Relaxed structures: amorphous Ti63Zn22Nb15 oxide

A learned potential made each cell by melting and quenching, and DFT then relaxed it at 0 K.

A cell of the glass, with its volume free (Nb6O67Ti22Zn8), relaxed in r2SCAN+rVV10:
103
Lattice="10.7479 0 0 0 10.7479 0 0 0 10.7479" pbc="T T T"
Ti 3.03 9 0.002
O 0.911 1.597 0.157
O 4.854 8.582 0.185
Ti 5.428 4.956 0.375
Zn 2.457 5.808 0.436
O 6.175 1.674 0.515
O 0.82 8.967 0.826
Ti 10.48 4.656 0.933
O 6.504 6.713 0.979
O 3.11 10.519 0.955
Ti 0.227 10.706 0.967
O 4.149 5.956 1.418
Zn 7.674 9.956 1.466
O 8.946 5.256 1.702
O 0.954 6.071 1.732
O 2.81 2.643 1.782
O 2.994 8.134 1.754
O 5.519 3.931 1.929
O 9.44 10.631 1.942
Ti 5.023 7.773 1.997
Ti 6.126 1.99 2.237
Ti 0.614 7.746 2.25
O 0.232 3.437 2.255
Ti 8.025 6.691 2.299
O 1.255 0.489 2.54
O 9.597 7.742 2.528
O 6.844 8.49 2.535
Ti 2.909 9.849 2.698
O 6.692 0.32 2.786
Ti 1.419 2.319 2.972
O 4.672 9.447 3.037
O 7.661 2.835 3.07
Ti 4.566 4.994 3.221
O 4.658 1.903 3.556
O 4.943 6.778 3.607
O 1.557 8.686 3.638
Zn 9.561 0.234 3.799
O 7.509 5.883 3.809
O 2.954 4.717 3.901
Ti 6.411 9.699 4.139
O 10.556 1.776 4.304
Nb 7.531 3.937 4.518
O 2.874 10.633 4.507
O 5.65 4.379 4.579
O 2.145 2.528 4.813
O 7.613 8.314 4.832
O 8.026 10.704 4.939
Zn 6.185 6.975 5.095
O 10.381 9.515 5.099
Nb 3.963 1.436 5.194
O 9.244 4.456 5.223
O 1.056 5.855 5.225
Ti 1.485 9.548 5.345
O 5.72 0.448 5.46
O 5.32 8.809 5.538
Ti 2.312 4.539 5.605
O 7.224 2.68 5.917
Ti 8.902 8.804 5.967
Nb 0.289 1.987 6.107
Ti 10.372 5.476 6.241
O 1.207 0.347 6.413
Ti 7.576 0.963 6.46
O 4.092 2.794 6.471
O 9.421 7.116 6.513
O 9.346 1.543 6.642
O 0.779 3.823 6.558
O 2.024 8.369 6.621
O 6.212 6.014 6.733
O 3.387 5.359 6.919
O 3.685 0.138 6.969
Ti 5.184 9.931 6.987
O 8.203 9.846 7.317
Nb 5.072 5.179 7.796
O 6.17 0.689 7.905
O 0.608 6.171 7.907
O 8.96 4.898 8.023
Zn 4.775 2.118 8.222
Zn 2.199 0.564 8.297
O 0.656 1.894 8.264
O 6.131 3.629 8.254
Nb 1.474 7.814 8.36
O 5.43 8.74 8.369
O 10.483 8.402 8.734
Ti 9.554 6.614 8.808
O 8.283 1.847 9
Nb 8.01 3.714 9.138
O 7.929 7.452 9.138
Zn 8.844 9.498 9.12
O 2.208 9.574 9.14
O 3.327 1.722 9.374
O 5.333 6.217 9.355
Ti 10.311 1.795 9.634
Zn 6.765 0.677 9.776
O 2.509 7.195 9.832
Ti 6.253 7.96 9.754
O 9.931 0.034 10.093
O 4.135 4.051 10.229
O 9.644 3.453 10.34
O 10.115 6.106 10.333
O 7.271 9.634 10.363
O 7.17 4.47 10.541
O 1.48 4.227 10.599
Ti 2.639 2.83 10.726

A cell of the glass, with its volume free (Nb4O64Ti23Zn8), relaxed in r2SCAN+rVV10:
99
Lattice="10.3722 0 0 0 10.3722 0 0 0 10.3722" pbc="T T T"
O 2.034 1.76 0.185
O 9.605 3.32 0.299
O 5.988 7.618 0.267
O 8.941 0.945 0.392
Ti 4.221 7.894 0.633
Ti 6.328 4.139 0.726
Ti 0.665 7.509 0.79
Ti 8.205 9.726 0.766
O 6.421 10.258 0.788
O 7.437 5.59 1.021
O 0.193 5.682 1.038
Nb 3.163 2.94 1.096
O 8.883 7.787 1.057
O 2.42 7.384 1.202
O 7.239 2.751 1.36
O 2.176 9.992 1.658
O 4.455 1.812 1.964
Zn 9.152 2.389 2.024
O 2.735 4.467 2.095
O 5.438 4.856 2.2
Zn 6.317 1.159 2.293
O 4.253 8.521 2.355
O 0.497 8.024 2.633
Zn 1.029 5.099 2.745
O 8.268 9.715 2.698
Ti 8.88 7.872 2.951
Ti 2.328 8.681 2.98
O 2.299 2.147 3.055
O 9.971 3.793 3.092
Ti 6.908 5.764 3.066
O 6.91 7.58 3.06
O 10.058 1.092 3.2
O 8.802 6.126 3.5
Zn 4.203 4.638 3.64
Zn 5.455 8.582 3.84
Ti 3.97 1.519 3.919
O 7.493 1.57 3.875
O 5.154 0.158 4.062
O 7.504 4.23 4.08
Ti 1.123 1.32 4.212
O 2.939 7.292 4.16
O 2.058 10.067 4.176
O 5.089 2.906 4.297
Ti 8.746 0.135 4.494
Ti 9.418 4.447 4.637
O 0.595 5.846 4.644
O 5.609 5.851 4.637
O 9.321 8.615 4.673
O 2.952 4.605 5.034
Ti 6.86 2.804 5.089
O 0.595 3.174 5.368
Ti 2.236 6.36 5.491
O 2.914 1.801 5.577
O 10.194 0.709 5.695
O 5.923 8.142 5.741
O 8.58 3.09 5.919
Ti 9.873 7.376 5.923
O 7.635 10.318 5.869
O 8.857 5.758 6.238
Zn 5.686 10.191 6.175
Ti 2.192 3.539 6.339
Nb 5.604 6.483 6.442
O 1.261 7.686 6.38
O 3.827 9.846 6.509
O 5.931 1.973 6.639
O 6.351 4.45 6.814
Ti 10.034 2.143 6.914
O 3.802 6.482 6.947
O 1.552 5.096 7.115
Ti 2.916 0.681 7.274
O 9.374 8.307 7.334
O 1.37 2.231 7.562
O 3.774 3.872 7.738
Ti 8.054 4.986 7.723
Zn 8.103 9.731 7.709
O 8.965 1.146 8.149
Nb 5.446 3 8.145
O 6.827 6.567 8.072
O 6.091 9.656 8.118
Zn 0.765 8.447 8.233
O 9.4 3.626 8.254
O 1.802 10.074 8.335
O 4.213 1.341 8.538
Nb 2.728 5.535 8.727
O 6.99 3.96 9.172
O 8.971 5.896 9.17
O 1.273 6.714 9.2
O 6.569 1.657 9.258
Ti 5.443 0.107 9.471
Ti 8.396 2.282 9.502
O 8.047 8.833 9.504
O 1.892 4.239 9.826
O 3.975 6.363 9.758
Ti 10.359 4.716 9.867
Ti 7.576 7.083 9.942
O 3.838 9.476 10.068
O 0.492 9.112 10.233
O 4.633 3.494 10.277
Ti 2.02 10.294 10.314

A cell of the glass, with its volume free (Nb6O66Ti22Zn7), relaxed in r2SCAN+rVV10:
101
Lattice="10.7064 0 0 0 10.7064 0 0 0 10.7064" pbc="T T T"
O 5.629 2.125 0.005
Ti 5.565 7.847 0.125
Nb 10.547 5.811 0.197
O 8.684 5.113 0.311
Ti 7.673 9.899 0.37
Ti 4.18 10.39 0.737
Zn 3.13 5.77 0.861
O 5.077 6.277 0.875
O 3.859 8.629 0.934
O 1.473 6.734 0.955
O 10.64 1.303 1.16
O 9.817 7.376 1.241
O 7.046 8.096 1.236
Ti 6.508 2.327 1.547
O 3.102 1.215 1.601
O 6.646 4.248 1.599
O 1.318 9.77 1.602
O 8.433 2.559 1.747
O 9.057 9.755 1.742
O 7.041 0.471 1.913
O 3.688 4.358 2.101
Ti 8.533 4.439 2.056
O 10.45 4.757 2.06
Ti 0.731 8.102 2.09
Ti 1.375 0.722 2.322
Ti 9.066 0.793 2.362
Zn 5.373 5.442 2.683
Ti 8.489 7.954 2.697
O 4.839 10.19 2.664
Ti 3.473 2.765 2.784
O 1.554 2.772 2.886
O 5.366 2.23 3.019
Zn 3.775 8.563 3.023
O 8.075 6.056 3.129
O 2.021 7.893 3.411
O 10.5 0.646 3.57
Ti 0.36 3.946 3.645
O 10.14 7.996 3.59
O 4.871 7.092 3.703
O 7.371 9.059 3.735
Ti 6.278 10.562 3.743
O 9.094 3.86 3.899
O 8.026 1.08 4.012
O 2.268 0.446 4.067
O 6.036 4.63 4.372
O 1.24 5.207 4.544
O 3.624 3.192 4.663
Zn 0.874 7.256 4.813
Ti 7.861 5.121 4.914
O 0.148 2.612 5.142
O 5.165 9.402 5.082
Ti 8.904 2.217 5.155
Nb 5.515 2.935 5.278
Nb 1.061 0.83 5.408
O 5.788 0.989 5.417
Nb 5.542 7.493 5.432
O 7.216 6.778 5.527
O 7.508 3.267 5.698
Zn 2.551 4.423 5.711
O 0.581 9.894 6.134
O 9.142 5.272 6.193
O 4.478 6.394 6.509
O 9.179 1.195 6.579
O 2.18 1.49 6.733
O 0.693 7.173 6.675
O 5.124 3.448 6.92
Ti 5.334 10.258 6.862
O 5.88 8.478 7.216
O 3.581 9.985 7.335
Ti 10.382 5.821 7.382
O 9.031 8.003 7.385
O 2.915 4.814 7.477
O 0.589 4.298 7.674
Ti 10.671 8.956 7.65
O 7.195 10.34 7.831
O 4.996 1.062 8.055
Ti 8.31 1.046 8.234
O 7.193 2.42 8.311
Ti 7.537 8.409 8.281
Ti 3.109 1.02 8.358
Nb 4.316 5.782 8.395
O 10.142 10.636 8.597
Ti 5.505 2.695 8.897
Ti 1.907 3.85 8.933
O 1.094 8.619 8.897
Zn 2.931 8.87 8.854
O 3.575 2.764 8.954
O 9.58 2.557 9.12
O 5.666 4.628 9.141
O 1.463 1.853 9.23
O 10.163 6.308 9.164
O 4.136 7.472 9.185
O 6.619 7.088 9.377
O 3.047 5.186 9.75
O 8.4 8.898 9.779
Nb 10.503 1.287 9.896
O 3.166 10.603 9.887
O 8.385 0.696 10.286
O 0.839 4.263 10.413
Zn 6.858 5.395 10.47
O 5.772 9.863 10.547

A cell of the glass, with its volume free (Nb6O67Ti22Zn8), relaxed in r2SCAN+rVV10:
103
Lattice="10.5928 0 0 0 10.5928 0 0 0 10.5928" pbc="T T T"
O 9.632 7.551 0.11
O 1.304 9.087 0.396
O 2.817 6.82 0.503
Zn 4.857 6.66 0.57
O 5.86 0.141 0.682
O 2.777 0.806 0.903
O 8.203 1.577 0.865
O 7.909 5.194 1.147
Ti 9.46 9.168 1.127
Zn 6.428 2.159 1.198
O 2.268 4.158 1.259
O 10.181 3.774 1.416
O 4.725 8.48 1.443
O 7.773 9.232 1.404
Nb 3.137 9.642 1.412
Zn 3.071 2.454 1.951
O 0.862 6.614 2.013
O 10.262 0.046 2.052
Ti 9.976 2.124 2.126
Ti 2.499 5.753 2.094
Ti 6.024 9.601 2.226
O 5.021 2.619 2.306
O 4.356 6.106 2.52
O 1.197 2.156 2.723
Ti 8.14 4.625 2.833
O 1.985 9.216 2.826
O 4.401 10.491 2.828
O 8.073 2.816 2.859
O 9.772 8.235 2.936
O 6.553 8.051 3.333
O 6.87 0.311 3.44
Ti 0.363 9.729 3.627
O 9.594 5.262 3.672
Ti 4.939 1.58 3.85
O 6.814 5.298 3.88
Ti 5.436 6.525 3.949
Nb 0.165 6.696 3.89
O 1.983 5.771 3.986
O 9.896 2.087 4.099
O 3.249 2.221 4.085
Ti 8.055 1.502 4.373
Ti 7.99 8.861 4.378
O 9.127 10.276 4.444
Ti 1.309 2.094 4.611
O 6.368 2.529 4.74
O 1.127 0.208 4.867
O 4.463 5.021 5.044
O 0.722 8.238 4.955
O 8.666 7.327 5.184
O 4.962 7.635 5.33
O 5.026 0.488 5.52
O 1.405 3.695 5.614
Zn 6.193 4.145 5.788
Nb 2.772 5.061 5.801
O 7.039 9.316 5.822
O 0.099 6.086 5.931
O 2.526 1.495 6.313
O 8.167 1.575 6.253
O 8.642 4.34 6.336
O 0.148 1.8 6.574
O 6.644 6.036 6.594
O 2.513 6.696 6.581
Ti 3.844 0.257 6.772
Zn 6.779 0.377 6.841
Nb 8.685 6.225 6.78
Ti 5.938 8.021 6.822
Ti 1 0.046 6.852
Ti 0.83 7.576 6.881
O 2.517 9.458 6.915
Ti 9.307 2.851 7.17
O 10.416 9.335 7.189
O 3.178 3.982 7.387
Ti 1.748 2.678 7.679
O 5.189 9.65 7.712
O 5.734 3.989 7.777
O 7.605 7.801 7.795
O 9.93 7.011 7.99
O 4.877 7.099 8.147
O 4.312 1.434 8.164
O 0.253 3.559 8.363
O 1.465 0.865 8.461
Zn 3.389 8.321 8.482
Zn 9.011 8.877 8.5
Ti 6.085 5.73 8.564
O 8.513 2.539 8.727
O 1.597 7.63 8.746
O 8.011 5.368 8.771
O 7.149 0.273 8.858
Ti 4.432 3.427 8.982
Nb 5.29 0.3 9.498
O 2.458 3.077 9.53
Ti 8.715 1.146 9.859
O 4.825 4.985 9.869
O 3.847 9.626 9.896
O 9.551 10.057 9.921
O 5.39 2.263 10.086
O 0.402 5.475 10.118
O 6.588 6.871 10.239
Zn 1.188 0.329 10.264
Ti 8.273 6.266 10.348
Nb 0.796 3.72 10.413
Ti 1.107 7.278 10.453
O 10.568 1.862 10.552

A cell of the glass, with its volume free (Nb4O64Ti23Zn8), relaxed in r2SCAN+rVV10:
99
Lattice="10.5464 0 0 0 10.5464 0 0 0 10.5464" pbc="T T T"
Nb 3.03 5.089 0.033
O 1.767 1.003 0.127
Ti 7.662 4.682 0.121
Ti 3.567 1.45 0.289
O 3.374 3.21 0.268
O 6.757 6.277 0.296
O 3.705 9.693 0.264
Ti 2.127 8.737 0.771
O 9.579 1.063 0.889
O 2.811 6.988 0.923
O 7.158 3.166 1.036
O 5.75 8.131 1.307
Ti 0.801 0.947 1.596
O 1.439 4.712 1.613
O 7.458 0.239 1.792
O 4.546 0.986 1.834
O 4.042 5.051 1.816
Nb 10.259 5.254 1.841
O 10.431 7.127 2.025
Ti 4.898 9.618 1.974
Nb 8.362 2.155 2.088
O 1.215 9.759 2.118
O 8.116 5.432 2.178
Ti 6.997 6.882 2.2
O 9.749 3.33 2.272
O 1.689 2.031 2.729
Ti 3.891 6.646 2.667
O 3.528 8.663 2.733
O 8.019 8.189 2.863
Zn 2.729 3.826 2.967
Zn 5.258 1.904 3.306
O 5.692 6.359 3.397
O 9.073 1.072 3.643
O 7.09 2.561 3.58
O 5.831 9.796 3.565
Ti 7.823 10.043 3.552
Ti 9.903 7.468 3.829
O 10.309 5.452 3.876
O 4.547 3.603 4.04
Zn 6.251 4.565 3.988
O 2.853 6.179 4.014
Zn 2.091 9.246 3.988
O 9.371 9.277 4.378
Zn 0.889 2.133 4.577
O 0.844 7.894 4.689
O 2.166 3.616 4.941
O 1.229 0.228 5.059
O 4.776 1.335 5.114
O 9.831 3.084 5.13
O 7.287 0.384 5.18
Ti 8.197 2.122 5.222
O 8.662 6.689 5.187
O 7.606 4.155 5.325
Ti 9.482 4.892 5.525
O 3.636 9.557 5.484
Ti 5.493 10.134 5.575
Ti 2.214 5.668 5.749
O 6.431 8.479 5.823
Nb 3.871 2.954 5.87
Ti 10.192 9.876 5.936
O 9.585 0.937 6.48
O 3.671 4.834 6.463
O 0.57 5.133 6.583
Ti 7.598 7.416 6.565
Ti 2.482 10.445 6.602
O 2.79 1.71 6.844
O 6.257 6 6.865
O 2.677 6.978 6.95
O 9.031 8.726 6.965
O 7.79 2.404 7.083
O 5.395 3.209 7.063
Ti 6.988 4.359 7.247
O 0.934 9.453 7.163
O 8.783 5.089 7.343
O 5.575 10.533 7.39
Zn 4.473 6.404 7.644
Ti 9.157 1.617 8.218
Zn 1.701 7.954 8.238
O 3.091 9.642 8.188
Zn 6.099 1.792 8.271
Ti 10.482 4.957 8.487
O 10.427 6.902 8.528
O 7.763 7.477 8.52
O 10.145 3.063 8.558
O 5.163 8.002 8.828
Ti 9.474 8.42 8.833
Ti 4.698 9.853 8.935
O 9.488 10.401 9.023
O 7.019 4.192 9.078
O 4.599 1.225 9.4
O 7.691 1.465 9.436
O 1.525 5.009 9.378
O 4.244 5.512 9.363
Ti 6.635 7.954 9.933
O 1.038 8.643 9.963
O 6.398 9.843 10.035
O 9.5 5.02 10.482
O 8.524 8.623 10.511
Ti 8.167 10.51 10.474

A cell of the glass, with its volume free (Nb6O67Ti22Zn8), relaxed in r2SCAN+rVV10:
103
Lattice="10.6112 0 0 0 10.6112 0 0 0 10.6112" pbc="T T T"
O 5.349 2.361 0.143
Ti 5.264 6.937 0.079
O 2.086 9.077 0.092
Ti 6.021 0.483 0.181
O 9.834 2.976 0.163
O 9.139 5.772 0.412
O 3.3 6.551 0.357
Ti 8.155 7.47 0.398
Ti 1.187 2.818 0.527
O 2.829 3.686 0.82
O 4.49 8.546 0.828
O 9.504 0.41 1.394
Ti 8.825 2.091 1.374
O 6.484 6.863 1.414
O 1.044 7.001 1.548
O 7.343 3.52 1.579
Zn 4.123 2.553 1.786
Nb 2.727 8.098 1.857
O 6.031 0.452 1.975
O 0.283 4.384 2.008
Nb 10.163 6.169 2.121
O 1.21 1.987 2.169
O 8.764 7.563 2.211
O 4.881 4.075 2.723
O 1.259 9.207 2.768
Zn 2.009 0.358 2.923
O 3.64 9.537 2.907
O 3.5 6.791 2.997
O 9.414 2.396 3.226
Ti 6.753 4.281 3.322
Zn 6.934 7.214 3.308
O 3.692 1.46 3.365
O 8.437 5.151 3.379
Ti 0.722 3.413 3.529
Ti 5.204 10.277 3.451
O 6.222 8.91 3.824
Ti 4.047 5.251 3.918
O 2.057 4.822 3.968
O 0.02 6.516 3.983
O 5.875 5.716 4.191
Zn 0.27 8.6 4.233
O 8.03 0.283 4.35
O 6.976 2.96 4.483
O 1.591 2.296 4.716
Nb 8.544 1.874 4.881
O 8.098 7.224 5.022
O 10.341 4.02 5.051
Ti 9.029 5.75 5.125
O 5.148 0.532 5.195
Zn 7.795 9.132 5.196
Nb 3.477 1.627 5.348
O 3.983 3.522 5.269
Ti 1.46 6.013 5.375
O 1.766 7.83 5.463
O 2.398 10.593 5.53
O 9.8 9.072 5.73
O 3.602 5.933 5.795
O 10.021 1.565 6.095
Ti 0.656 2.981 6.434
O 8 4.857 6.408
O 10.422 6.39 6.359
O 3.999 8.463 6.596
O 1.688 4.641 6.717
Ti 2.356 9.198 6.656
O 6.629 9.568 6.668
O 7.543 1.689 6.844
Ti 6.044 0.698 6.993
O 2.283 2.297 7.016
Nb 3.59 4.114 7.147
O 4.563 1.878 7.167
Ti 4.536 6.882 7.234
O 6.39 7.114 7.194
Ti 9.961 8.034 7.209
O 5.43 4.808 7.44
Ti 7.139 5.452 7.827
O 0.871 8.708 7.9
Zn 9.111 1.619 7.984
O 10.147 3.329 8.007
O 8.503 8.672 8.163
O 3.321 5.884 8.329
O 2.86 10.185 8.301
O 9.233 6.079 8.429
Ti 6.724 8.749 8.376
O 5.991 10.598 8.744
Zn 3.277 1.525 8.883
O 3.47 3.492 8.936
O 4.816 8.031 9.004
O 9.848 0.308 9.102
O 7.677 4.112 9.217
Nb 9.78 4.658 9.394
Zn 1.017 10.195 9.385
O 6.953 6.89 9.579
O 1.034 4.717 9.893
Ti 3.663 9.362 9.856
O 1.59 1.522 10.013
Ti 2.962 5.003 10.078
O 5.149 5.02 10.431
O 4.126 0.375 10.497
O 7.166 9.335 10.528
Ti 8.911 10.209 10.482
O 7.697 1.373 10.553
Ti 6.437 3.754 10.595
O 9.599 8.534 10.577
